Relaxed structures from a DFT study of Mg in place of Ga at the 180° domain wall on (10-10) in wurtzite GaN

They can include metastable forms and reference structures, such as a clean host or a free molecule. Learned potentials proposed many of the starting structures, and made any amorphous part.

The defect with the wall at one place (Ga215MgN216, charge -1), relaxed in r2SCAN+rVV10:
432
Lattice="15.5233 0 0 0 12.7077 0 0.0003 1.5883 24.8542" pbc="T T T"
N 2.851 2.295 0.97
Ga 4.83 2.295 0.976
N 8.025 2.295 0.969
Ga 10.005 2.295 0.975
N 13.199 2.295 0.971
Ga 15.179 2.295 0.978
N 2.852 5.473 0.971
Ga 4.831 5.472 0.978
N 8.025 5.472 0.969
Ga 10.006 5.472 0.976
N 13.199 5.472 0.972
Ga 15.179 5.473 0.981
N 2.852 8.649 0.971
Ga 4.831 8.649 0.977
N 8.025 8.649 0.969
Ga 10.006 8.649 0.976
N 13.199 8.649 0.972
Ga 15.179 8.648 0.981
N 2.851 11.826 0.97
Ga 4.83 11.826 0.976
N 8.025 11.826 0.969
Ga 10.005 11.826 0.975
N 13.199 11.826 0.971
Ga 15.179 11.827 0.978
Ga 2.223 0.707 1.846
Ga 7.398 0.707 1.846
Ga 12.573 0.707 1.846
Ga 2.223 3.884 1.846
Ga 7.398 3.884 1.846
Ga 12.572 3.883 1.847
Ga 2.224 7.06 1.847
Ga 7.398 7.061 1.846
Ga 12.572 7.061 1.847
Ga 2.223 10.238 1.846
Ga 7.398 10.238 1.846
Ga 12.572 10.238 1.846
N 0.283 0.707 1.867
N 5.457 0.707 1.865
N 10.631 0.707 1.864
N 0.283 3.884 1.867
N 5.458 3.883 1.865
N 10.631 3.884 1.865
N 0.283 7.06 1.87
N 5.458 7.061 1.866
N 10.631 7.061 1.865
N 0.283 10.238 1.867
N 5.458 10.238 1.865
N 10.631 10.238 1.864
N 2.861 0.707 3.693
Ga 4.807 0.707 3.702
N 8.035 0.707 3.692
Ga 9.982 0.707 3.702
N 13.209 0.707 3.693
Ga 15.156 0.707 3.703
N 2.861 3.884 3.693
Ga 4.808 3.883 3.703
N 8.035 3.884 3.692
Ga 9.982 3.884 3.702
N 13.209 3.884 3.694
Ga 15.156 3.883 3.703
N 2.861 7.06 3.693
Ga 4.808 7.061 3.703
N 8.035 7.06 3.693
Ga 9.982 7.06 3.703
N 13.209 7.06 3.694
Ga 15.156 7.06 3.705
N 2.861 10.238 3.692
Ga 4.807 10.238 3.702
N 8.035 10.238 3.692
Ga 9.982 10.238 3.702
N 13.209 10.238 3.693
Ga 15.156 10.238 3.703
N 0.273 2.295 4.611
Ga 2.22 2.295 4.6
N 5.448 2.295 4.611
Ga 7.395 2.295 4.6
N 10.622 2.295 4.611
Ga 12.569 2.295 4.6
N 0.273 5.472 4.612
Ga 2.22 5.472 4.6
N 5.448 5.472 4.611
Ga 7.395 5.472 4.6
N 10.622 5.472 4.611
Ga 12.569 5.472 4.601
N 0.273 8.649 4.61
Ga 2.22 8.649 4.599
N 5.448 8.649 4.61
Ga 7.395 8.649 4.599
N 10.622 8.649 4.611
Ga 12.569 8.649 4.6
N 0.273 11.826 4.611
Ga 2.22 11.826 4.599
N 5.448 11.826 4.61
Ga 7.395 11.826 4.599
N 10.622 11.826 4.611
Ga 12.569 11.826 4.6
N 2.87 2.295 6.438
N 8.045 2.295 6.439
N 13.219 2.295 6.439
N 2.871 5.472 6.438
N 8.044 5.472 6.439
N 13.219 5.472 6.439
N 2.871 8.649 6.437
N 8.044 8.649 6.438
N 13.218 8.649 6.439
N 2.871 11.826 6.438
N 8.044 11.826 6.438
N 13.219 11.826 6.439
Ga 4.811 2.295 6.456
Ga 9.986 2.295 6.457
Ga 15.16 2.295 6.456
Ga 4.811 5.472 6.456
Ga 9.985 5.472 6.457
Ga 15.16 5.472 6.456
Ga 4.811 8.649 6.455
Ga 9.985 8.649 6.456
Ga 15.159 8.649 6.454
Ga 4.811 11.826 6.456
Ga 9.985 11.826 6.456
Ga 15.16 11.826 6.456
N 0.264 0.707 7.332
Ga 2.243 0.707 7.325
N 5.439 0.707 7.333
Ga 7.418 0.707 7.326
N 10.612 0.707 7.335
Ga 12.592 0.707 7.327
N 0.264 3.884 7.332
Ga 2.243 3.883 7.325
N 5.439 3.884 7.333
Ga 7.418 3.884 7.326
N 10.612 3.884 7.335
Ga 12.592 3.884 7.327
N 0.265 7.062 7.33
Ga 2.244 7.061 7.324
N 5.439 7.061 7.333
Ga 7.418 7.061 7.325
N 10.612 7.061 7.334
Ga 12.592 7.061 7.326
N 0.265 10.237 7.33
Ga 2.244 10.237 7.324
N 5.439 10.238 7.333
Ga 7.418 10.238 7.325
N 10.612 10.237 7.334
Ga 12.592 10.238 7.326
Ga 0.331 0.706 9.277
N 2.311 0.706 9.265
Ga 5.505 0.707 9.278
N 7.485 0.707 9.267
Ga 10.68 0.707 9.28
N 12.659 0.707 9.267
Ga 0.331 3.884 9.277
N 2.311 3.884 9.265
Ga 5.505 3.883 9.278
N 7.485 3.884 9.267
Ga 10.68 3.883 9.28
N 12.659 3.884 9.268
Ga 0.332 7.062 9.274
N 2.312 7.061 9.264
Ga 5.506 7.061 9.277
N 7.485 7.061 9.266
Ga 10.68 7.061 9.279
N 12.658 7.061 9.266
Ga 0.332 10.236 9.274
N 2.312 10.237 9.264
Ga 5.506 10.237 9.277
N 7.485 10.237 9.266
Ga 10.68 10.238 9.279
N 12.658 10.237 9.266
Ga 2.937 5.473 10.148
Ga 8.111 5.472 10.15
Ga 13.286 5.473 10.15
Ga 2.937 8.649 10.149
Ga 8.111 8.649 10.15
Ga 13.286 8.649 10.15
Ga 2.937 11.825 10.148
Ga 8.111 11.826 10.15
Ga 13.286 11.825 10.15
Ga 2.934 2.295 10.15
N 4.877 2.295 10.161
Ga 8.111 2.295 10.15
N 10.052 2.295 10.163
Ga 13.286 2.295 10.152
N 15.226 2.295 10.157
N 4.878 5.473 10.16
N 10.051 5.472 10.162
N 15.226 5.476 10.153
N 4.878 8.649 10.161
N 10.052 8.649 10.163
N 15.227 8.649 10.159
N 4.878 11.825 10.16
N 10.051 11.826 10.162
N 15.226 11.822 10.153
Ga 0.349 2.295 12.003
N 2.298 2.295 11.988
Ga 5.525 2.295 12.002
N 7.472 2.295 11.99
Ga 10.704 2.295 12.004
N 12.648 2.295 11.991
Ga 0.354 5.476 11.994
N 2.301 5.474 11.986
Ga 5.526 5.472 12.001
N 7.473 5.473 11.99
Ga 10.703 5.472 12.003
N 12.647 5.474 11.988
Ga 0.354 8.649 12.001
N 2.3 8.649 11.988
Ga 5.527 8.649 12.002
N 7.474 8.649 11.99
Ga 10.703 8.649 12.003
N 12.648 8.649 11.99
Ga 0.354 11.822 11.994
N 2.301 11.824 11.986
Ga 5.526 11.826 12.001
N 7.473 11.825 11.99
Ga 10.703 11.826 12.003
N 12.647 11.824 11.989
Ga 2.931 3.884 12.911
N 4.885 3.885 12.905
Ga 8.108 3.884 12.908
N 10.056 3.884 12.907
Ga 13.287 3.885 12.911
N 15.234 3.896 12.886
Ga 2.933 7.06 12.909
N 4.885 7.061 12.908
Ga 8.109 7.061 12.909
N 10.059 7.061 12.909
Ga 13.285 7.06 12.909
N 15.235 7.062 12.905
Ga 2.933 10.238 12.909
N 4.885 10.237 12.908
Ga 8.109 10.238 12.909
N 10.059 10.237 12.909
Ga 13.285 10.238 12.909
N 15.235 10.236 12.905
Ga 2.931 13.415 12.911
N 4.885 13.413 12.905
Ga 8.108 13.414 12.908
N 10.056 13.414 12.907
Ga 13.287 13.413 12.911
N 15.234 13.403 12.887
Ga 0.34 3.871 14.74
N 2.299 3.885 14.738
Ga 5.522 3.883 14.745
N 7.473 3.885 14.741
Ga 10.695 3.884 14.748
N 12.635 3.89 14.738
Ga 0.348 7.056 14.748
N 2.299 7.061 14.741
Ga 5.52 7.059 14.747
N 7.47 7.062 14.742
Ga 10.7 7.06 14.748
N 12.646 7.062 14.742
Ga 0.348 10.242 14.748
N 2.299 10.237 14.741
Ga 5.52 10.239 14.747
N 7.47 10.236 14.742
Ga 10.7 10.238 14.748
N 12.646 10.236 14.742
Ga 0.34 13.427 14.74
N 2.299 13.413 14.738
Ga 5.522 13.415 14.745
N 7.473 13.413 14.741
Ga 10.695 13.414 14.748
N 12.635 13.408 14.738
N 4.897 2.295 15.65
Ga 13.299 2.295 15.65
N 15.205 2.295 15.57
Ga 2.933 2.295 15.675
Ga 8.106 2.295 15.664
N 10.055 2.295 15.662
Ga 2.928 5.467 15.663
N 4.884 5.472 15.66
Ga 8.108 5.473 15.661
N 10.054 5.474 15.66
Ga 13.286 5.469 15.663
N 15.233 5.473 15.658
Ga 2.933 8.649 15.661
N 4.884 8.649 15.66
Ga 8.108 8.649 15.661
N 10.057 8.649 15.661
Ga 13.286 8.649 15.662
N 15.235 8.649 15.657
Ga 2.928 11.831 15.663
N 4.884 11.826 15.66
Ga 8.108 11.825 15.661
N 10.054 11.824 15.66
Ga 13.286 11.829 15.663
N 15.233 11.824 15.658
Mg 0.331 2.295 17.495
N 2.374 2.295 17.495
Ga 5.505 2.295 17.496
N 7.465 2.295 17.495
Ga 10.709 2.295 17.497
N 12.652 2.295 17.495
Ga 0.34 5.467 17.509
N 2.298 5.475 17.496
Ga 5.522 5.472 17.497
N 7.473 5.474 17.494
Ga 10.695 5.471 17.496
N 12.634 5.478 17.492
Ga 0.35 8.649 17.495
N 2.301 8.649 17.494
Ga 5.519 8.649 17.497
N 7.47 8.649 17.495
Ga 10.698 8.649 17.497
N 12.644 8.649 17.494
Ga 0.34 11.831 17.509
N 2.298 11.823 17.496
Ga 5.522 11.826 17.497
N 7.473 11.824 17.494
Ga 10.695 11.826 17.496
N 12.634 11.82 17.492
Ga 2.934 3.87 18.404
N 4.897 3.893 18.419
Ga 8.107 3.881 18.409
N 10.055 3.883 18.413
Ga 13.3 3.893 18.416
Ga 2.933 7.057 18.409
N 4.885 7.062 18.414
Ga 8.11 7.061 18.41
N 10.056 7.062 18.414
Ga 13.289 7.058 18.407
N 15.234 7.076 18.413
Ga 2.933 10.241 18.409
N 4.885 10.236 18.414
Ga 8.109 10.237 18.411
N 10.056 10.236 18.414
Ga 13.289 10.239 18.407
N 15.234 10.222 18.413
Ga 2.934 13.427 18.403
N 4.897 13.405 18.419
Ga 8.107 13.417 18.409
N 10.055 13.415 18.413
Ga 13.3 13.405 18.416
N 15.205 3.958 18.459
N 15.205 13.339 18.459
Ga 0.338 3.894 20.241
Ga 5.521 3.885 20.249
N 7.473 3.884 20.25
Ga 10.694 3.883 20.248
Ga 0.343 7.058 20.248
N 2.297 7.061 20.248
Ga 5.519 7.06 20.249
N 7.471 7.061 20.248
Ga 10.699 7.06 20.248
N 12.647 7.06 20.247
Ga 0.343 10.239 20.248
N 2.297 10.237 20.248
Ga 5.519 10.238 20.249
N 7.471 10.237 20.248
Ga 10.699 10.238 20.248
N 12.647 10.238 20.247
Ga 0.339 13.404 20.241
Ga 5.521 13.413 20.249
N 7.473 13.414 20.25
Ga 10.694 13.415 20.248
N 2.298 3.886 20.251
N 12.635 3.884 20.256
N 2.298 13.411 20.251
N 12.635 13.414 20.256
Ga 2.934 2.295 21.15
N 4.886 2.295 21.167
Ga 8.114 2.295 21.156
N 10.056 2.295 21.168
Ga 13.291 2.295 21.151
N 15.235 2.295 21.171
Ga 2.937 5.469 21.154
N 4.887 5.474 21.169
Ga 8.115 5.472 21.155
N 10.059 5.474 21.167
Ga 13.294 5.469 21.155
N 15.236 5.483 21.188
Ga 2.937 8.649 21.153
N 4.885 8.649 21.167
Ga 8.116 8.649 21.154
N 10.062 8.649 21.166
Ga 13.292 8.649 21.153
N 15.237 8.649 21.171
Ga 2.937 11.828 21.153
N 4.887 11.824 21.169
Ga 8.115 11.825 21.155
N 10.059 11.824 21.167
Ga 13.294 11.829 21.155
N 15.236 11.815 21.188
Ga 0.348 2.295 23.003
N 2.291 2.295 22.997
Ga 5.521 2.295 23.005
N 7.463 2.295 22.996
Ga 10.7 2.295 23.006
N 12.639 2.295 22.998
Ga 0.351 5.475 23.015
N 2.293 5.473 22.999
Ga 5.522 5.472 23.008
N 7.464 5.472 22.995
Ga 10.7 5.472 23.006
N 12.639 5.473 22.998
Ga 0.349 8.649 23.009
N 2.292 8.649 22.996
Ga 5.523 8.649 23.007
N 7.465 8.649 22.994
Ga 10.7 8.649 23.007
N 12.64 8.649 22.996
Ga 0.351 11.823 23.015
N 2.293 11.824 22.999
Ga 5.522 11.825 23.008
N 7.464 11.825 22.995
Ga 10.7 11.826 23.006
N 12.639 11.825 22.998
Ga 2.918 3.883 23.878
N 4.898 3.884 23.891
Ga 8.092 3.883 23.878
N 10.071 3.884 23.889
Ga 13.27 3.883 23.878
N 15.249 3.883 23.895
Ga 2.919 7.061 23.879
N 4.899 7.061 23.892
Ga 8.093 7.061 23.878
N 10.072 7.061 23.89
Ga 13.27 7.061 23.879
N 15.249 7.064 23.9
Ga 2.919 10.237 23.879
N 4.899 10.236 23.892
Ga 8.093 10.237 23.878
N 10.072 10.237 23.89
Ga 13.27 10.237 23.879
N 15.249 10.234 23.9
Ga 2.918 13.415 23.878
N 4.898 13.414 23.891
Ga 8.092 13.415 23.878
N 10.071 13.414 23.889
Ga 13.27 13.415 23.878
N 15.249 13.415 23.895

The defect with the wall at one place (Ga215MgN216, charge -1), relaxed in r2SCAN+rVV10:
432
Lattice="15.5233 0 0 0 12.7077 0 0.0003 1.5883 24.8542" pbc="T T T"
N 2.857 2.296 0.971
Ga 4.836 2.295 0.984
N 8.031 2.296 0.971
Ga 10.01 2.296 0.982
N 13.204 2.296 0.969
Ga 15.184 2.297 0.979
N 2.857 5.472 0.971
Ga 4.836 5.472 0.984
N 8.031 5.472 0.971
Ga 10.01 5.472 0.982
N 13.204 5.471 0.969
Ga 15.184 5.471 0.979
N 2.857 8.649 0.972
Ga 4.836 8.649 0.984
N 8.031 8.649 0.972
Ga 10.011 8.649 0.983
N 13.205 8.649 0.97
Ga 15.185 8.649 0.982
N 2.857 11.826 0.972
Ga 4.836 11.826 0.984
N 8.031 11.826 0.972
Ga 10.011 11.826 0.983
N 13.205 11.826 0.97
Ga 15.185 11.826 0.982
N 0.29 0.711 1.858
Ga 2.23 0.707 1.854
N 5.465 0.707 1.867
Ga 7.405 0.707 1.854
N 10.638 0.708 1.865
Ga 12.579 0.707 1.853
N 0.289 3.884 1.864
Ga 2.23 3.884 1.854
N 5.464 3.884 1.867
Ga 7.405 3.884 1.854
N 10.638 3.884 1.866
Ga 12.579 3.884 1.853
N 0.29 7.057 1.858
Ga 2.23 7.06 1.854
N 5.465 7.06 1.867
Ga 7.405 7.061 1.854
N 10.638 7.06 1.865
Ga 12.579 7.06 1.853
N 0.29 10.238 1.861
Ga 2.23 10.238 1.857
N 5.464 10.238 1.867
Ga 7.405 10.238 1.855
N 10.639 10.238 1.865
Ga 12.581 10.238 1.855
N 2.869 0.709 3.693
Ga 4.813 0.707 3.708
N 8.043 0.708 3.695
Ga 9.989 0.707 3.706
N 13.214 0.709 3.691
Ga 15.161 0.711 3.699
N 2.868 3.884 3.694
Ga 4.813 3.884 3.708
N 8.042 3.884 3.695
Ga 9.989 3.884 3.707
N 13.216 3.884 3.693
Ga 15.162 3.884 3.706
N 2.869 7.059 3.693
Ga 4.813 7.061 3.708
N 8.043 7.06 3.695
Ga 9.989 7.061 3.706
N 13.214 7.059 3.691
Ga 15.161 7.057 3.699
N 2.868 10.238 3.696
Ga 4.812 10.238 3.709
N 8.044 10.238 3.695
Ga 9.991 10.238 3.707
N 13.218 10.238 3.693
Ga 15.167 10.238 3.707
N 0.281 2.297 4.61
Ga 2.231 2.295 4.614
N 5.457 2.296 4.614
Ga 7.407 2.295 4.614
N 10.631 2.296 4.613
Ga 12.583 2.295 4.613
N 0.281 5.471 4.61
Ga 2.231 5.473 4.614
N 5.457 5.472 4.614
Ga 7.407 5.472 4.614
N 10.631 5.472 4.613
Ga 12.583 5.473 4.613
N 0.282 8.637 4.591
Ga 2.229 8.648 4.616
N 5.459 8.649 4.612
Ga 7.408 8.649 4.613
N 10.631 8.648 4.61
Ga 12.585 8.649 4.616
N 0.282 11.838 4.591
Ga 2.229 11.828 4.616
N 5.459 11.826 4.612
Ga 7.408 11.826 4.613
N 10.631 11.827 4.61
Ga 12.585 11.826 4.615
N 2.87 2.296 6.446
N 8.046 2.296 6.447
N 13.217 2.296 6.446
N 2.87 5.471 6.446
N 8.046 5.471 6.447
N 13.217 5.472 6.446
N 2.881 8.643 6.443
N 8.043 8.647 6.446
Ga 9.994 8.65 6.45
N 13.217 8.648 6.442
Ga 15.176 8.661 6.445
N 2.881 11.832 6.443
N 8.043 11.828 6.446
Ga 9.994 11.825 6.45
N 13.217 11.827 6.442
Ga 15.176 11.814 6.445
Ga 4.816 2.295 6.453
Ga 9.996 2.294 6.452
Ga 15.168 2.291 6.453
Ga 4.816 5.473 6.453
Ga 9.996 5.473 6.452
Ga 15.168 5.477 6.452
Ga 4.821 8.649 6.452
Ga 4.821 11.826 6.452
N 0.311 10.238 7.275
N 0.283 0.708 7.363
Ga 2.23 0.704 7.368
N 5.462 0.709 7.365
Ga 7.408 0.708 7.365
N 10.632 0.707 7.365
Ga 12.588 0.702 7.368
N 0.281 3.884 7.361
Ga 2.23 3.884 7.366
N 5.459 3.884 7.366
Ga 7.407 3.884 7.366
N 10.632 3.884 7.365
Ga 12.583 3.884 7.365
N 0.283 7.059 7.363
Ga 2.23 7.064 7.368
N 5.462 7.059 7.365
Ga 7.408 7.06 7.365
N 10.632 7.06 7.365
Ga 12.588 7.066 7.368
Ga 2.217 10.238 7.355
N 5.461 10.238 7.367
Ga 7.41 10.238 7.368
N 10.619 10.238 7.354
Ga 12.583 10.238 7.38
N 2.882 0.713 9.197
Ga 4.821 0.706 9.201
N 8.043 0.709 9.199
Ga 9.994 0.707 9.202
N 13.217 0.71 9.2
Ga 15.176 0.702 9.214
N 2.872 3.884 9.199
Ga 4.818 3.884 9.202
N 8.046 3.884 9.2
Ga 9.997 3.884 9.202
N 13.215 3.884 9.199
Ga 15.166 3.884 9.2
N 2.882 7.055 9.197
Ga 4.821 7.061 9.201
N 8.043 7.059 9.199
Ga 9.994 7.061 9.202
N 13.218 7.058 9.2
Ga 15.177 7.066 9.214
N 2.864 10.238 9.2
Ga 4.807 10.238 9.201
N 8.051 10.238 9.2
Ga 10.011 10.238 9.201
N 13.142 10.238 9.199
Mg 15.185 10.238 9.2
N 0.282 2.311 10.118
Ga 2.227 2.293 10.112
N 5.46 2.297 10.119
Ga 7.407 2.296 10.115
N 10.631 2.297 10.119
Ga 12.583 2.292 10.114
N 0.282 5.456 10.118
Ga 2.227 5.474 10.112
N 5.46 5.471 10.119
Ga 7.407 5.472 10.115
N 10.631 5.471 10.119
Ga 12.583 5.476 10.114
Ga 2.216 8.64 10.121
N 10.619 8.64 10.124
N 5.461 8.65 10.118
Ga 7.409 8.652 10.114
Ga 12.582 8.662 10.108
Ga 2.216 11.835 10.121
N 5.461 11.825 10.118
Ga 7.409 11.824 10.114
N 10.619 11.835 10.124
Ga 12.582 11.813 10.108
N 0.311 8.574 10.163
N 0.31 11.901 10.164
Ga 15.178 8.639 11.946
Ga 15.178 11.836 11.946
N 2.869 2.295 11.952
Ga 4.817 2.295 11.953
N 8.045 2.296 11.953
Ga 9.997 2.295 11.953
N 13.219 2.296 11.953
Ga 15.173 2.293 11.953
N 2.869 5.473 11.952
Ga 4.817 5.473 11.953
N 8.045 5.472 11.953
Ga 9.997 5.473 11.954
N 13.219 5.472 11.953
Ga 15.173 5.474 11.953
N 2.881 8.649 11.961
Ga 4.822 8.65 11.953
N 8.043 8.649 11.955
Ga 9.995 8.648 11.954
N 13.218 8.646 11.956
N 2.881 11.827 11.961
Ga 4.822 11.825 11.953
N 8.043 11.827 11.955
Ga 9.995 11.827 11.954
N 13.218 11.829 11.956
N 0.28 3.884 12.876
Ga 2.224 3.884 12.858
N 5.455 3.884 12.871
Ga 7.4 3.884 12.859
N 10.631 3.884 12.872
Ga 12.579 3.884 12.858
N 0.28 7.05 12.893
Ga 2.222 7.064 12.86
N 5.457 7.059 12.872
Ga 7.401 7.06 12.86
N 10.629 7.059 12.874
Ga 12.579 7.063 12.858
N 0.281 10.238 12.875
Ga 2.225 10.238 12.856
N 5.46 10.238 12.873
Ga 7.402 10.238 12.86
N 10.63 10.238 12.871
Ga 12.582 10.238 12.854
N 0.28 13.425 12.893
Ga 2.222 13.412 12.86
N 5.457 13.416 12.872
Ga 7.401 13.415 12.86
N 10.63 13.417 12.874
Ga 12.579 13.412 12.858
N 2.876 3.884 14.7
Ga 4.816 3.884 14.711
N 8.051 3.884 14.699
Ga 9.993 3.884 14.712
N 13.225 3.884 14.701
Ga 15.167 3.884 14.714
N 2.877 7.059 14.703
Ga 4.816 7.061 14.711
N 8.052 7.06 14.7
Ga 9.994 7.06 14.712
N 13.223 7.059 14.704
Ga 15.165 7.058 14.72
N 2.877 10.238 14.703
Ga 4.816 10.238 14.71
N 8.053 10.238 14.701
Ga 9.995 10.238 14.71
N 13.225 10.238 14.702
Ga 15.168 10.238 14.708
N 2.877 13.416 14.703
Ga 4.817 13.415 14.711
N 8.052 13.415 14.7
Ga 9.994 13.415 14.712
N 13.224 13.416 14.704
Ga 15.166 13.418 14.72
N 0.267 2.299 15.605
Ga 2.246 2.295 15.584
N 5.444 2.296 15.595
Ga 7.423 2.295 15.583
N 10.617 2.296 15.597
Ga 12.597 2.296 15.584
N 0.267 5.469 15.605
Ga 2.246 5.472 15.584
N 5.444 5.472 15.595
Ga 7.423 5.472 15.583
N 10.617 5.471 15.597
Ga 12.597 5.472 15.584
N 0.268 8.649 15.6
Ga 2.246 8.649 15.582
N 5.445 8.649 15.594
Ga 7.424 8.649 15.582
N 10.618 8.649 15.596
Ga 12.599 8.65 15.582
N 0.268 11.826 15.6
Ga 2.246 11.826 15.583
N 5.445 11.826 15.594
Ga 7.424 11.826 15.582
N 10.618 11.826 15.596
Ga 12.599 11.826 15.582
Ga 0.337 2.296 17.54
N 2.317 2.296 17.531
Ga 5.51 2.295 17.535
N 7.49 2.295 17.528
Ga 10.685 2.296 17.537
N 12.664 2.296 17.53
Ga 0.337 5.471 17.54
N 2.317 5.472 17.531
Ga 5.51 5.472 17.535
N 7.49 5.472 17.528
Ga 10.685 5.472 17.537
N 12.664 5.472 17.53
Ga 0.336 8.65 17.537
N 2.317 8.649 17.53
Ga 5.51 8.649 17.534
N 7.491 8.649 17.528
Ga 10.686 8.649 17.535
N 12.665 8.649 17.529
Ga 0.336 11.826 17.537
N 2.317 11.826 17.53
Ga 5.511 11.826 17.534
N 7.491 11.826 17.528
Ga 10.686 11.826 17.535
N 12.665 11.826 17.529
Ga 2.944 3.884 18.407
N 4.885 3.884 18.424
Ga 8.118 3.884 18.405
N 10.058 3.884 18.425
Ga 13.293 3.884 18.406
N 15.233 3.884 18.429
Ga 2.944 7.061 18.405
N 4.885 7.061 18.424
Ga 8.118 7.061 18.405
N 10.058 7.061 18.424
Ga 13.293 7.061 18.405
N 15.233 7.061 18.426
Ga 2.943 10.238 18.405
N 4.885 10.238 18.423
Ga 8.118 10.238 18.405
N 10.059 10.238 18.424
Ga 13.293 10.238 18.405
N 15.233 10.238 18.426
Ga 2.944 13.414 18.406
N 4.885 13.414 18.424
Ga 8.118 13.414 18.405
N 10.058 13.414 18.424
Ga 13.293 13.415 18.405
N 15.233 13.415 18.426
Ga 0.36 3.883 20.264
N 2.307 3.884 20.253
Ga 5.534 3.883 20.262
N 7.481 3.884 20.252
Ga 10.708 3.884 20.262
N 12.655 3.883 20.252
Ga 0.36 7.061 20.262
N 2.307 7.061 20.252
Ga 5.534 7.061 20.261
N 7.481 7.061 20.251
Ga 10.709 7.061 20.261
N 12.655 7.061 20.251
Ga 0.36 10.238 20.262
N 2.307 10.238 20.252
Ga 5.534 10.238 20.261
N 7.481 10.238 20.251
Ga 10.709 10.238 20.261
N 12.655 10.238 20.252
Ga 0.36 13.414 20.263
N 2.307 13.414 20.253
Ga 5.534 13.414 20.261
N 7.481 13.414 20.252
Ga 10.709 13.414 20.261
N 12.655 13.414 20.252
Ga 2.947 2.295 21.16
N 4.894 2.295 21.17
Ga 8.121 2.295 21.159
N 10.068 2.295 21.17
Ga 13.296 2.295 21.159
N 15.243 2.295 21.171
Ga 2.947 5.472 21.159
N 4.894 5.472 21.17
Ga 8.121 5.472 21.158
N 10.068 5.472 21.169
Ga 13.296 5.472 21.158
N 15.243 5.473 21.169
Ga 2.947 8.649 21.159
N 4.894 8.649 21.17
Ga 8.121 8.649 21.158
N 10.068 8.649 21.17
Ga 13.296 8.649 21.158
N 15.243 8.649 21.17
Ga 2.947 11.826 21.16
N 4.894 11.826 21.17
Ga 8.121 11.826 21.159
N 10.068 11.826 21.17
Ga 13.296 11.826 21.159
N 15.243 11.826 21.17
Ga 0.356 2.295 23.015
N 2.297 2.295 22.998
Ga 5.531 2.295 23.015
N 7.472 2.295 22.998
Ga 10.705 2.295 23.015
N 12.645 2.295 22.997
Ga 0.357 5.472 23.013
N 2.298 5.472 22.998
Ga 5.531 5.472 23.015
N 7.472 5.472 22.997
Ga 10.705 5.472 23.014
N 12.645 5.472 22.996
Ga 0.357 8.649 23.015
N 2.297 8.649 22.998
Ga 5.531 8.649 23.015
N 7.472 8.649 22.997
Ga 10.705 8.649 23.015
N 12.645 8.649 22.997
Ga 0.356 11.826 23.015
N 2.297 11.826 22.998
Ga 5.531 11.826 23.016
N 7.471 11.826 22.998
Ga 10.705 11.826 23.015
N 12.646 11.826 22.997
Ga 2.924 3.884 23.885
N 4.904 3.884 23.893
Ga 8.098 3.884 23.884
N 10.077 3.884 23.892
Ga 13.272 3.884 23.883
N 15.251 3.885 23.889
Ga 2.924 7.061 23.885
N 4.904 7.061 23.893
Ga 8.098 7.061 23.884
N 10.077 7.061 23.892
Ga 13.272 7.06 23.883
N 15.251 7.06 23.889
Ga 2.924 10.237 23.886
N 4.904 10.238 23.893
Ga 8.098 10.238 23.885
N 10.078 10.238 23.892
Ga 13.273 10.238 23.884
N 15.252 10.237 23.891
Ga 2.924 13.414 23.886
N 4.904 13.414 23.893
Ga 8.098 13.414 23.885
N 10.078 13.414 23.892
Ga 13.273 13.414 23.884
N 15.252 13.415 23.891
